Relaxed point defects in CsTlGa2S4 (C2/c)

Each is one defect in a periodic cell, named by the atoms that it adds and removes. Nearby atoms may have rearranged, and its site needn't be the most stable one. Unless it was free, the lattice is the bulk crystal's, which may come from another functional.

One S vacancy (Cs8Ga16S31Tl8, charge +2), loosely relaxed in r2SCAN:
63
Lattice="0 -10.4428 0 -10.4465 0 0.0258 2.6593 0 -16.2705" pbc="T T T"
Tl -5.411 -6.265 -15.02
S -0.6 -5.858 -14.862
S -3.184 -8.421 -14.839
S -5.874 -0.623 -14.769
Cs 1.965 -8.388 -14.696
S 2.372 -3.631 -14.67
Cs -3.4 -3.188 -14.701
Tl -0.825 -0.386 -14.229
Ga 0.434 -4.195 -13.851
Ga -4.557 -9.685 -13.498
Ga -1.943 -7.082 -13.404
Ga -7.124 -1.946 -13.369
S -0.765 -3.084 -12.409
S -5.92 -8.354 -12.239
S -0.54 -8.364 -12.155
S -3.217 -5.704 -12.164
S -3.234 -0.577 -12.2
S 1.994 -0.576 -12.206
S -5.697 -3.104 -11.978
Ga -4.526 -7.09 -10.974
Ga 0.662 -1.937 -11.013
Ga -1.913 -9.692 -10.892
Ga -6.907 -4.207 -10.537
Tl -5.643 -0.38 -10.223
Cs -8.434 -8.417 -9.671
S -8.829 -3.606 -9.702
Cs -3.076 -3.172 -9.665
S -0.605 -0.628 -9.616
S -3.271 -8.424 -9.539
Tl -1.073 -6.272 -9.507
S -5.889 -5.884 -9.529
S 0.605 -7.24 -6.777
S -4.649 -2.056 -6.793
S -7.188 -9.858 -6.687
S -1.97 -4.645 -6.699
Cs 0.685 -2.027 -6.609
Cs -4.601 -7.256 -6.497
Tl -1.904 -9.797 -5.871
Tl -7.095 -4.526 -5.86
Ga -8.517 -8.519 -5.379
Ga -0.614 -5.939 -5.36
Ga -3.315 -3.269 -5.405
Ga -5.844 -0.739 -5.371
S -7.156 -7.234 -4.072
S 0.661 -4.562 -4.07
S -1.929 -2.012 -4.091
S -9.77 -9.875 -4.025
S -4.562 -9.829 -4.048
S -1.958 -7.218 -4.025
S -4.551 -4.634 -4.039
S -7.184 -2.002 -3.992
Ga -8.499 -5.934 -2.766
Ga -0.599 -8.516 -2.727
Ga -5.792 -3.262 -2.69
Ga -3.27 -0.735 -2.732
Tl -7.189 -9.816 -2.207
Tl -2.01 -4.535 -2.225
Cs -4.516 -7.256 -1.611
Cs -9.808 -2.028 -1.489
S -1.93 -9.846 -1.412
S -7.157 -4.64 -1.408
S -9.726 -7.218 -1.329
S -4.467 -2.045 -1.298

One S vacancy (Cs8Ga16S31Tl8, charge -2), loosely relaxed in r2SCAN:
63
Lattice="0 -10.4428 0 -10.4465 0 0.0258 2.6593 0 -16.2705" pbc="T T T"
S -5.655 -0.509 -15.151
S -3.19 -8.385 -14.986
S 1.855 -3.203 -14.97
S -0.618 -5.864 -14.875
Cs 1.949 -8.491 -14.695
Cs -3.191 -3.156 -14.654
Tl -5.891 -5.794 -14.117
Ga -4.48 -9.704 -13.657
Tl -0.144 -0.882 -13.666
Ga -1.935 -7.174 -13.532
Ga 0.678 -4.513 -13.539
Ga -7.324 -1.67 -13.51
S -5.911 -8.434 -12.367
S 1.952 -5.921 -12.255
S -5.856 -3.401 -12.344
S -3.263 -0.6 -12.276
S -0.629 -8.452 -12.152
S -3.273 -5.851 -12.239
S -0.713 -3.391 -12.134
Ga 0.775 -1.708 -11.01
Ga -4.58 -7.223 -10.936
Ga -7.216 -4.53 -10.92
Tl -6.487 -0.866 -10.876
Ga -2.025 -9.753 -10.844
Tl -0.647 -5.79 -10.368
Cs -3.393 -3.142 -9.78
Cs -8.522 -8.482 -9.669
S -5.904 -5.905 -9.605
S -3.325 -8.454 -9.517
S -8.464 -3.257 -9.525
S -0.807 -0.641 -9.46
S 0.773 -7.163 -6.705
S -1.865 -4.589 -6.67
Cs 0.731 -1.955 -6.659
S -4.43 -1.92 -6.699
S -7.096 -9.795 -6.624
Cs -4.507 -7.176 -6.583
Tl -2.036 -9.963 -5.949
Tl -7.336 -4.76 -5.94
Ga -8.434 -8.5 -5.28
Ga -0.57 -5.935 -5.327
Ga -3.204 -3.275 -5.346
Ga -5.791 -0.714 -5.309
S -1.932 -7.232 -4.061
S -7.158 -2.029 -4.067
S -9.708 -9.874 -4
S -4.485 -9.789 -4.03
S -7.073 -7.172 -4.016
S -4.47 -4.651 -4.042
S -9.737 -4.555 -4.003
S -1.831 -2.015 -4
Ga -0.556 -8.497 -2.768
Ga -5.791 -3.28 -2.777
Ga -8.447 -5.915 -2.705
Ga -3.218 -0.701 -2.73
Tl -2.209 -4.268 -1.825
Cs -4.427 -7.24 -1.619
Cs -9.657 -2.048 -1.547
S -1.863 -9.835 -1.427
S -7.083 -4.61 -1.405
S -4.444 -2.06 -1.367
Tl -7.391 -9.463 -1.328
S -9.701 -7.234 -1.314

One S vacancy (Cs8Ga16S31Tl8, charge +1, atomic moments summing to 0.5 μB), loosely relaxed in r2SCAN:
63
Lattice="0 -10.4428 0 -10.4465 0 0.0258 2.6593 0 -16.2705" pbc="T T T"
S -0.724 -5.788 -15.007
S -3.217 -8.452 -14.939
Tl -5.412 -6.275 -14.914
S -5.887 -0.628 -14.784
Cs 1.869 -8.318 -14.699
Cs -3.394 -3.155 -14.678
S -7.936 -3.788 -14.532
Ga 0.243 -3.831 -14.227
Tl -0.572 -0.762 -14.239
Ga -4.533 -9.706 -13.553
Ga -1.959 -7.073 -13.568
Ga -7.102 -2.011 -13.392
S -5.938 -8.397 -12.289
S -3.288 -5.713 -12.293
S 1.929 -0.651 -12.284
S -0.544 -8.278 -12.22
S -3.19 -0.558 -12.232
S -0.655 -3.385 -12.146
S -5.641 -2.996 -11.89
Ga -1.884 -9.642 -10.952
Ga -4.536 -7.114 -11.038
Ga 0.664 -1.982 -10.954
Ga -6.844 -4.145 -10.475
Tl -5.608 -0.298 -10.26
Tl -0.995 -6.016 -10.223
Cs -8.505 -8.435 -9.645
S -3.228 -8.353 -9.608
S -5.881 -5.92 -9.571
Cs -3.063 -3.065 -9.584
S -0.579 -0.548 -9.625
S -8.654 -3.421 -9.497
S 0.562 -7.292 -6.72
S -1.977 -4.651 -6.652
S -4.683 -2.082 -6.727
S -7.21 -9.869 -6.644
Cs -4.56 -7.258 -6.524
Cs 0.646 -2.008 -6.531
Tl -1.819 -9.696 -5.833
Tl -7.136 -4.558 -5.818
Ga -3.313 -3.291 -5.366
Ga -8.534 -8.524 -5.335
Ga -0.63 -5.951 -5.317
Ga -5.872 -0.75 -5.319
S -1.929 -2.02 -4.062
S -9.771 -9.908 -3.977
S -4.576 -9.835 -4.027
S -7.147 -7.246 -4.047
S -1.964 -7.227 -3.961
S -4.565 -4.667 -4.014
S -9.786 -4.593 -3.996
S -7.22 -2.012 -3.953
Ga -0.598 -8.539 -2.683
Ga -8.501 -5.968 -2.723
Ga -5.814 -3.283 -2.684
Ga -3.276 -0.739 -2.73
Tl -7.242 -9.802 -2.137
Tl -2.145 -4.463 -2.123
Cs -4.55 -7.286 -1.625
S -1.942 -9.873 -1.383
S -7.155 -4.656 -1.388
Cs -9.829 -2.084 -1.422
S -9.674 -7.304 -1.293
S -4.466 -2.07 -1.308

One S vacancy (Cs8Ga16S31Tl8, charge -1, atomic moments summing to 0.6 μB), relaxed in r2SCAN:
63
Lattice="0 -10.4428 0 -10.4465 0 0.0258 2.6593 0 -16.2705" pbc="T T T"
S -3.345 -8.399 -14.98
S -0.642 -5.843 -14.908
S 1.836 -3.087 -14.851
S -5.945 -0.549 -14.853
Cs 1.914 -8.483 -14.666
Cs -3.271 -3.168 -14.687
Tl -5.832 -5.905 -14.113
Tl -0.408 -0.895 -13.935
Ga -4.569 -9.716 -13.569
Ga -1.985 -7.178 -13.608
Ga 0.656 -4.521 -13.538
Ga -7.385 -1.779 -13.264
S -5.806 -3.368 -12.362
S -0.614 -8.44 -12.285
S -3.271 -5.834 -12.273
S -3.262 -0.615 -12.262
S -5.931 -8.43 -12.241
S 1.96 -5.896 -12.246
S -0.726 -3.368 -12.158
Ga 0.833 -1.768 -11.279
Ga -7.162 -4.518 -10.951
Ga -1.953 -9.73 -10.939
Ga -4.535 -7.195 -10.916
Tl -6.13 -0.891 -10.631
Tl -0.746 -5.953 -10.425
Cs -8.442 -8.451 -9.668
Cs -3.241 -3.163 -9.738
S -8.363 -3.05 -9.697
S -0.545 -0.578 -9.701
S -5.842 -5.842 -9.594
S -3.187 -8.413 -9.547
S 0.794 -7.161 -6.685
S -1.865 -4.593 -6.676
S -4.434 -1.91 -6.711
Cs 0.743 -1.948 -6.691
S -7.109 -9.788 -6.614
Cs -4.506 -7.199 -6.581
Tl -2.045 -9.952 -5.876
Tl -7.293 -4.736 -5.851
Ga -3.208 -3.27 -5.362
Ga -8.438 -8.503 -5.257
Ga -0.561 -5.927 -5.327
Ga -5.789 -0.706 -5.308
S -1.933 -7.219 -4.055
S -4.489 -4.648 -4.056
S -7.148 -2.022 -4.054
S -9.722 -9.88 -3.972
S -4.491 -9.801 -4
S -9.742 -4.557 -3.976
S -1.833 -2.013 -4.008
S -7.078 -7.216 -3.937
Ga -0.588 -8.498 -2.751
Ga -5.79 -3.278 -2.752
Ga -8.465 -5.915 -2.674
Ga -3.218 -0.717 -2.705
Tl -2.193 -4.321 -1.972
Cs -4.467 -7.281 -1.587
Tl -7.572 -9.423 -1.524
Cs -9.691 -2.068 -1.489
S -1.872 -9.841 -1.398
S -7.087 -4.616 -1.388
S -9.733 -7.235 -1.286
S -4.42 -2.093 -1.342

One Cs vacancy (Cs7Ga16S32Tl8, charge -1), relaxed in r2SCAN:
63
Lattice="0 -10.4428 0 -10.4465 0 0.0258 2.6593 0 -16.2705" pbc="T T T"
S -3.234 -8.506 -14.919
S 1.987 -3.29 -14.942
S -0.608 -5.905 -14.829
S -5.863 -0.663 -14.813
Cs -3.226 -3.273 -14.674
Cs 1.997 -8.494 -14.649
Tl -5.828 -5.899 -14.004
Tl -0.639 -0.67 -14.027
Ga -4.514 -9.764 -13.512
Ga -1.944 -7.249 -13.508
Ga 0.734 -4.562 -13.523
Ga -7.208 -2.006 -13.498
S -5.872 -8.481 -12.198
S -0.576 -8.53 -12.196
S -8.428 -5.929 -12.192
S -3.221 -5.882 -12.206
S -5.826 -3.27 -12.196
S -0.633 -3.288 -12.219
S -3.235 -0.685 -12.208
S 1.965 -0.631 -12.213
Ga -1.948 -9.787 -10.867
Ga -4.508 -7.217 -10.861
Ga -7.163 -4.565 -10.862
Ga 0.715 -2.009 -10.88
Tl -0.348 -6.135 -10.233
Tl -6.086 -0.444 -10.24
Cs -3.235 -3.278 -9.752
S -0.639 -0.699 -9.574
S -3.223 -8.507 -9.484
S -5.812 -5.86 -9.55
S -8.444 -3.295 -9.474
S 0.66 -7.153 -6.823
S -4.56 -1.927 -6.76
S -7.175 -9.771 -6.708
S -1.947 -4.551 -6.692
Cs -4.598 -7.178 -6.607
Cs 0.68 -1.904 -6.621
Tl -1.949 -9.757 -5.935
Tl -7.21 -4.577 -5.924
Ga -8.513 -8.429 -5.417
Ga -0.6 -5.904 -5.416
Ga -3.285 -3.215 -5.388
Ga -5.85 -0.646 -5.392
S 0.668 -9.792 -4.086
S -7.148 -7.169 -4.054
S -1.979 -7.157 -4.076
S -4.558 -4.58 -4.058
S 0.657 -4.527 -4.071
S -7.193 -1.937 -4.053
S -4.563 -9.747 -4.044
S -1.92 -1.948 -4.05
Ga -0.604 -8.428 -2.757
Ga -8.514 -5.899 -2.727
Ga -5.828 -3.214 -2.734
Ga -3.279 -0.667 -2.728
Tl -7.173 -9.76 -2.197
Tl -1.935 -4.555 -2.196
Cs -4.559 -7.168 -1.542
Cs -9.781 -1.943 -1.528
S -1.931 -9.769 -1.439
S -7.171 -4.558 -1.434
S -9.783 -7.16 -1.324
S -4.55 -1.942 -1.339

One Ga vacancy (Cs8Ga15S32Tl8, charge -3), loosely relaxed in r2SCAN:
63
Lattice="0 -10.4428 0 -10.4465 0 0.0258 2.6593 0 -16.2705" pbc="T T T"
S -3.259 -8.516 -14.851
S 1.981 -3.318 -14.879
Cs 1.977 -8.511 -14.75
S -0.657 -5.917 -14.792
S -5.882 -0.7 -14.75
Cs -3.249 -3.263 -14.74
Tl -5.888 -5.887 -14.009
Tl -0.657 -0.631 -14.031
Ga -4.538 -9.797 -13.456
Ga 0.681 -4.58 -13.48
Ga -1.986 -7.237 -13.449
Ga -7.217 -2.025 -13.429
S -0.694 -3.247 -12.253
S -5.91 -8.505 -12.18
S -0.608 -8.521 -12.163
S 1.964 -5.957 -12.192
S -3.301 -5.868 -12.195
S -5.852 -3.342 -12.168
S -3.192 -0.72 -12.227
S 1.944 -0.653 -12.176
Ga -1.972 -9.799 -10.874
Ga -4.545 -7.238 -10.876
Ga -7.216 -4.595 -10.856
Ga 0.667 -2.026 -10.899
Cs -3.295 -3.327 -9.817
Cs -8.494 -8.571 -9.711
S -0.67 -0.721 -9.554
S -3.27 -8.532 -9.478
S -5.89 -5.934 -9.536
S -8.557 -3.365 -9.467
Tl -0.441 -5.625 -9.343
Tl -5.54 -0.466 -9.238
S -6.94 -9.918 -7.012
S 0.609 -6.963 -7.004
S -4.497 -2.064 -6.841
S -1.934 -4.526 -6.744
Cs -4.564 -7.26 -6.466
Cs 0.806 -1.895 -6.49
Tl -1.24 -9.263 -6.155
Tl -7.552 -5.12 -6.032
Ga -5.783 -0.693 -5.542
Ga -0.576 -5.85 -5.445
Ga -3.247 -3.228 -5.393
S -4.525 -9.803 -4.167
S -7.128 -1.939 -4.161
S 0.625 -9.825 -4.088
S -1.912 -7.148 -4.13
S -4.5 -4.6 -4.073
S -9.773 -4.529 -4.055
S -1.88 -1.989 -4.07
S -7.107 -7.107 -4.039
Ga -0.571 -8.491 -2.791
Ga -5.836 -3.214 -2.819
Ga -3.262 -0.65 -2.819
Ga -8.439 -5.909 -2.745
Tl -7.429 -9.513 -2.575
Tl -2.147 -4.344 -2.196
Cs -4.61 -7.23 -1.609
Cs -9.742 -1.896 -1.594
S -2.014 -9.739 -1.442
S -9.786 -7.147 -1.355
S -7.185 -4.457 -1.424
S -4.445 -2.034 -1.419

One Ga vacancy (Cs8Ga15S32Tl8, charge -2, atomic moments summing to 0.6 μB), relaxed in r2SCAN:
63
Lattice="0 -10.4428 0 -10.4465 0 0.0258 2.6593 0 -16.2705" pbc="T T T"
S -3.297 -8.52 -14.857
S 1.957 -3.344 -14.899
S -0.68 -5.931 -14.796
S -5.908 -0.731 -14.768
Cs 1.948 -8.532 -14.709
Cs -3.269 -3.292 -14.734
Tl -5.863 -5.953 -14.002
Tl -0.686 -0.657 -14.018
Ga -4.569 -9.828 -13.466
Ga -2.006 -7.255 -13.454
Ga 0.658 -4.591 -13.496
Ga -7.239 -2.064 -13.439
S -5.923 -8.524 -12.18
S -0.641 -8.544 -12.158
S 1.908 -5.976 -12.168
S -3.308 -5.901 -12.167
S -5.871 -3.378 -12.181
S -0.719 -3.275 -12.239
S -3.219 -0.738 -12.23
S 1.919 -0.681 -12.196
Ga -1.993 -9.834 -10.866
Ga -4.572 -7.263 -10.854
Ga -7.228 -4.618 -10.86
Ga 0.654 -2.037 -10.9
Tl -0.394 -5.609 -9.751
Cs -3.351 -3.319 -9.797
Cs -8.508 -8.616 -9.734
S -3.292 -8.572 -9.468
S -5.923 -5.957 -9.519
S -8.568 -3.383 -9.469
S -0.681 -0.747 -9.544
Tl -5.58 -0.44 -9.235
S 0.593 -6.88 -7.084
S -6.975 -9.852 -6.961
S -1.944 -4.467 -6.787
S -4.522 -1.993 -6.802
Cs -4.513 -7.274 -6.493
Cs 0.861 -1.908 -6.521
Tl -0.941 -9.189 -6.213
Tl -7.58 -5.329 -6.081
Ga -0.594 -5.787 -5.514
Ga -5.813 -0.633 -5.517
Ga -3.233 -3.199 -5.422
S -1.892 -7.142 -4.201
S -4.584 -9.753 -4.082
S -4.5 -4.594 -4.102
S -9.747 -4.497 -4.115
S -7.138 -1.867 -4.086
S -1.852 -1.925 -4.111
S -9.474 -9.451 -3.931
S -7.426 -7.384 -3.914
Ga -5.803 -3.212 -2.841
Ga -3.229 -0.631 -2.842
Ga -0.545 -8.327 -2.732
Ga -8.56 -5.885 -2.682
Tl -6.969 -9.935 -2.214
Tl -2.045 -4.399 -2.244
Cs -4.587 -7.156 -1.601
Cs -9.782 -1.886 -1.575
S -1.928 -9.72 -1.508
S -7.152 -4.504 -1.482
S -4.447 -1.99 -1.435
S -10.033 -6.857 -1.242

One Tl vacancy (Cs8Ga16S32Tl7, charge -1), relaxed in r2SCAN:
63
Lattice="0 -10.4428 0 -10.4465 0 0.0258 2.6593 0 -16.2705" pbc="T T T"
S -3.146 -8.586 -14.902
S 1.889 -3.192 -14.923
S -0.617 -5.878 -14.838
S -5.847 -0.665 -14.807
Cs 2.184 -8.299 -14.648
Cs -3.399 -3.445 -14.636
Tl -0.613 -0.673 -14.1
Ga -4.48 -9.787 -13.504
Ga -1.931 -7.243 -13.515
Ga 0.699 -4.526 -13.518
Ga -7.216 -1.986 -13.499
S -5.837 -8.561 -12.158
S -0.566 -8.525 -12.189
S -3.166 -5.892 -12.168
S 1.932 -5.88 -12.173
S -5.842 -3.207 -12.161
S -0.668 -3.245 -12.194
S -3.2 -0.717 -12.186
S 1.97 -0.604 -12.196
Ga -1.943 -9.78 -10.862
Ga -4.492 -7.234 -10.906
Ga -7.178 -4.539 -10.901
Ga 0.721 -1.995 -10.873
Tl -0.622 -5.892 -10.377
Tl -5.847 -0.668 -10.361
Cs -8.432 -8.466 -9.717
Cs -3.252 -3.284 -9.729
S -5.835 -5.884 -9.593
S -3.204 -8.501 -9.474
S -8.441 -3.27 -9.461
S -0.607 -0.661 -9.538
S 0.659 -7.163 -6.787
S -4.553 -1.928 -6.761
S -7.173 -9.771 -6.68
S -1.951 -4.549 -6.695
Cs -4.555 -7.166 -6.604
Cs 0.669 -1.947 -6.599
Tl -1.967 -9.782 -5.939
Tl -7.168 -4.541 -5.923
Ga -8.513 -8.438 -5.373
Ga -0.614 -5.892 -5.4
Ga -3.278 -3.211 -5.38
Ga -5.831 -0.658 -5.377
S 0.66 -9.813 -4.083
S -7.131 -7.169 -4.064
S -1.992 -7.164 -4.088
S -4.552 -4.579 -4.063
S 0.661 -4.518 -4.088
S -7.197 -1.936 -4.063
S -4.558 -9.741 -4.044
S -1.917 -1.944 -4.041
Ga -0.609 -8.428 -2.768
Ga -8.502 -5.889 -2.754
Ga -5.828 -3.21 -2.74
Ga -3.288 -0.671 -2.714
Tl -7.191 -9.748 -2.174
Tl -1.95 -4.547 -2.185
Cs -4.562 -7.165 -1.515
S -7.17 -4.553 -1.46
Cs -9.781 -1.958 -1.504
S -1.933 -9.762 -1.445
S -9.762 -7.164 -1.37
S -4.559 -1.953 -1.329

One interstitial S atom (Cs8Ga16S33Tl8, charge -2), loosely relaxed in r2SCAN:
65
Lattice="0 -10.4428 0 -10.4465 0 0.0258 2.6593 0 -16.2705" pbc="T T T"
S -5.299 -7.988 -15.975
S -5.717 -0.853 -14.867
S -2.361 -9.019 -14.801
S -0.401 -5.941 -14.779
S 2.177 -3.357 -14.817
Cs 2.039 -8.646 -14.723
Cs -3.127 -3.291 -14.559
Ga -4.596 -9.324 -14.3
Tl -5.839 -5.801 -14.165
Tl -0.555 -0.768 -13.868
Ga -1.609 -7.377 -13.438
Ga 0.892 -4.615 -13.442
Ga -6.999 -2.053 -13.397
S -5.634 -8.534 -12.379
S -3.003 -5.993 -12.281
S -8.309 -5.996 -12.093
S -0.467 -3.401 -12.073
S -3.003 -0.774 -12.095
S -8.281 -0.723 -12.061
S -5.662 -3.27 -12.009
S -0.317 -8.525 -11.942
Ga -4.303 -7.316 -10.978
Ga -1.791 -9.887 -10.805
Ga -7.027 -4.615 -10.795
Ga 0.895 -2.088 -10.765
Tl -5.331 -0.454 -10.492
Tl -0.397 -5.918 -10.232
Cs -8.214 -8.584 -9.663
Cs -3.107 -3.321 -9.714
S -5.638 -6.009 -9.613
S -3.117 -8.559 -9.46
S -0.417 -0.726 -9.45
S -8.342 -3.44 -9.342
S 0.566 -7.099 -6.748
S -2.137 -4.495 -6.687
S -4.682 -1.855 -6.735
S -7.368 -9.722 -6.565
Cs -4.747 -7.182 -6.564
Cs 0.534 -1.911 -6.506
Tl -2.354 -9.987 -5.962
Tl -7.442 -4.649 -5.883
Ga -0.814 -5.869 -5.419
Ga -8.722 -8.411 -5.251
Ga -3.489 -3.209 -5.333
Ga -6.029 -0.656 -5.318
S -2.272 -7.139 -4.212
S -4.8 -4.58 -4.068
S 0.454 -4.474 -4.111
S -7.406 -2.016 -4.136
S -4.75 -9.722 -4.023
S 0.401 -9.746 -4
S -2.138 -1.916 -4.01
S -7.406 -7.169 -3.849
Ga -0.958 -8.367 -2.807
Ga -6.067 -3.211 -2.733
Ga -3.511 -0.649 -2.681
Ga -8.8 -5.826 -2.646
Tl -2.083 -4.685 -2.183
Tl -7.435 -9.758 -1.901
S -0.009 -6.802 -1.451
Cs -10.016 -1.929 -1.516
S -2.188 -9.717 -1.424
Cs -4.839 -7.073 -1.372
S -7.428 -4.482 -1.382
S -4.806 -1.93 -1.333

One interstitial S atom (Cs8Ga16S33Tl8, charge -1, atomic moments summing to 0.6 μB), relaxed in r2SCAN:
65
Lattice="0 -10.4428 0 -10.4465 0 0.0258 2.6593 0 -16.2705" pbc="T T T"
S -4.902 -8.063 -15.756
S -2.483 -8.909 -14.868
S -0.496 -5.91 -14.807
S 2.048 -3.303 -14.848
S -5.833 -0.817 -14.826
Cs 2.058 -8.596 -14.699
Cs -3.214 -3.304 -14.626
Tl -5.884 -5.829 -14.109
Tl -0.572 -0.715 -13.965
Ga -4.515 -9.624 -13.858
Ga -1.718 -7.286 -13.452
Ga 0.779 -4.569 -13.479
Ga -7.118 -2.056 -13.408
S -5.807 -8.498 -12.295
S -3.166 -5.963 -12.296
S -3.242 -0.628 -12.265
S -0.615 -3.324 -12.158
S -8.446 -5.949 -12.101
S -8.39 -0.69 -12.081
S -0.446 -8.514 -12.018
S -5.773 -3.263 -12.025
Ga -1.942 -9.817 -10.881
Ga -4.449 -7.268 -10.934
Ga -7.143 -4.589 -10.8
Ga 0.752 -2.051 -10.822
Tl -5.567 -0.473 -10.412
Tl -0.42 -5.769 -10.246
Cs -3.237 -3.297 -9.715
Cs -8.385 -8.553 -9.638
S -5.772 -5.959 -9.57
S -3.248 -8.561 -9.489
S -0.638 -0.734 -9.546
S -8.509 -3.414 -9.391
S 0.631 -7.115 -6.754
S -2.053 -4.522 -6.673
S -4.599 -1.876 -6.728
S -7.271 -9.759 -6.609
Cs -4.655 -7.183 -6.541
Cs 0.579 -1.921 -6.543
Tl -2.267 -9.992 -5.921
Tl -7.336 -4.632 -5.87
Ga -0.723 -5.893 -5.401
Ga -8.627 -8.443 -5.298
Ga -3.398 -3.221 -5.323
Ga -5.948 -0.675 -5.319
S -2.139 -7.152 -4.127
S 0.543 -4.515 -4.07
S -7.328 -2.021 -4.121
S 0.505 -9.79 -4.044
S -4.672 -9.739 -4.012
S -4.689 -4.59 -4.041
S -2.045 -1.951 -3.986
S -7.288 -7.193 -3.918
Ga -0.805 -8.429 -2.782
Ga -8.651 -5.866 -2.666
Ga -5.968 -3.213 -2.731
Ga -3.426 -0.675 -2.676
Tl -1.91 -4.739 -2.15
Tl -7.322 -9.776 -1.965
Cs -4.702 -7.094 -1.486
Cs -9.91 -1.95 -1.539
S -2.087 -9.752 -1.414
S -10.137 -6.996 -1.362
S -7.311 -4.515 -1.39
S -4.743 -1.916 -1.31

One interstitial Cs atom (Cs9Ga16S32Tl8, charge +1), loosely relaxed in r2SCAN:
65
Lattice="0 -10.4428 0 -10.4465 0 0.0258 2.6593 0 -16.2705" pbc="T T T"
S -3.085 -8.592 -14.783
S -0.608 -5.864 -14.657
S 1.947 -3.145 -14.735
S -5.754 -0.723 -14.685
Cs -3.074 -3.161 -14.613
Cs 2.078 -8.77 -14.507
Cs -5.553 -6.011 -14.435
Tl -0.534 -0.705 -13.842
Ga -4.394 -9.837 -13.389
Ga -1.871 -7.314 -13.337
Ga 0.75 -4.523 -13.323
Ga -7.064 -2.001 -13.295
S -5.764 -8.576 -12.078
S -0.48 -8.571 -12.055
S -8.385 -5.955 -12.143
S -5.706 -3.312 -12.066
S -3.119 -0.752 -12.066
S -3.082 -5.912 -12.034
S -0.616 -3.267 -12.03
S -8.373 -0.676 -11.978
Ga -4.413 -7.269 -10.774
Ga -7.09 -4.607 -10.808
Ga -1.856 -9.827 -10.729
Ga 0.806 -2.051 -10.694
Tl -0.432 -5.838 -10.168
Tl -5.594 -0.55 -10.115
Cs -8.381 -8.508 -9.615
Cs -3.203 -3.36 -9.627
S -5.79 -5.955 -9.486
S -3.183 -8.597 -9.367
S -8.41 -3.437 -9.356
S -0.549 -0.715 -9.404
S -4.459 -1.831 -6.825
S -7.089 -9.778 -6.71
S 0.736 -7.11 -6.717
S -1.855 -4.569 -6.663
Cs -4.441 -7.155 -6.527
Cs 0.766 -1.997 -6.523
Tl -1.946 -9.829 -6.051
Tl -7.429 -4.882 -6.107
Ga -3.254 -3.19 -5.492
Ga -8.441 -8.492 -5.384
Ga -5.782 -0.667 -5.389
Ga -0.579 -5.903 -5.284
S -4.556 -4.555 -4.158
S -9.722 -9.879 -4.107
S -4.508 -9.73 -4.066
S -7.036 -7.224 -4.081
S -7.169 -1.93 -4.085
S -1.89 -1.925 -4.102
S -1.891 -7.199 -3.965
S -9.716 -4.596 -3.921
Ga -0.521 -8.556 -2.769
Ga -5.845 -3.22 -2.8
Ga -3.238 -0.623 -2.752
Ga -8.36 -5.969 -2.723
Tl -2.409 -4.123 -2.371
Tl -7.095 -9.835 -2.213
Cs -4.483 -7.216 -1.515
Cs -9.733 -1.956 -1.505
S -1.871 -9.818 -1.404
S -9.404 -7.523 -1.374
S -7.072 -4.589 -1.4
S -4.466 -2.014 -1.41
Tl -0.916 -5.551 -0.194

One interstitial Cs atom (Cs9Ga16S32Tl8, charge +2, atomic moments summing to 0.7 μB), loosely relaxed in r2SCAN:
65
Lattice="0 -10.4428 0 -10.4465 0 0.0258 2.6593 0 -16.2705" pbc="T T T"
S -3.064 -8.644 -14.811
S 2.003 -3.277 -14.762
S -0.54 -5.916 -14.69
S -5.717 -0.767 -14.709
Cs -3.057 -3.214 -14.603
Cs 2.114 -8.787 -14.499
Cs -5.56 -6.035 -14.425
Tl -0.585 -0.68 -13.884
Ga -4.377 -9.874 -13.399
Ga -1.846 -7.392 -13.356
Ga 0.78 -4.588 -13.301
Ga -6.992 -2.058 -13.314
S -5.738 -8.614 -12.081
S -0.448 -8.63 -12.079
S -8.363 -6.003 -12.111
S -3.031 -5.962 -12.065
S -5.674 -3.367 -12.063
S -0.594 -3.314 -12.058
S -8.361 -0.763 -12.051
S -3.104 -0.786 -12.072
Ga -4.374 -7.309 -10.788
Ga -7.06 -4.65 -10.791
Ga -1.834 -9.864 -10.735
Ga 0.815 -2.09 -10.719
Tl -0.396 -5.851 -10.143
Tl -5.564 -0.569 -10.126
Cs -8.368 -8.564 -9.616
Cs -3.184 -3.383 -9.635
S -5.742 -5.994 -9.492
S -3.145 -8.625 -9.364
S -8.395 -3.461 -9.366
S -0.526 -0.751 -9.417
S -4.448 -1.765 -6.815
S -7.106 -9.727 -6.65
S 0.719 -7.104 -6.699
S -1.87 -4.522 -6.665
Cs -4.471 -7.137 -6.525
Cs 0.8 -1.93 -6.519
Tl -7.509 -4.93 -6.199
Tl -1.998 -9.833 -6.107
Ga -3.26 -3.144 -5.499
Ga -5.783 -0.626 -5.367
Ga -8.467 -8.453 -5.323
Ga -0.599 -5.862 -5.298
S -4.551 -4.522 -4.145
S -1.875 -1.921 -4.077
S -9.741 -9.819 -4.018
S -4.513 -9.707 -4.022
S -7.08 -7.188 -4.003
S -1.937 -7.128 -3.971
S -9.746 -4.524 -3.954
S -7.166 -1.873 -4.043
Ga -0.614 -8.503 -2.764
Ga -5.845 -3.181 -2.784
Ga -8.395 -5.856 -2.729
Ga -3.238 -0.609 -2.735
Tl -2.44 -4.081 -2.426
Tl -7.081 -9.839 -2.182
Cs -4.527 -7.188 -1.502
Cs -9.752 -1.922 -1.488
S -1.911 -9.781 -1.38
S -7.086 -4.528 -1.395
S -4.41 -2.046 -1.381
S -9.586 -7.315 -1.324
Tl -1.036 -5.465 -0.267
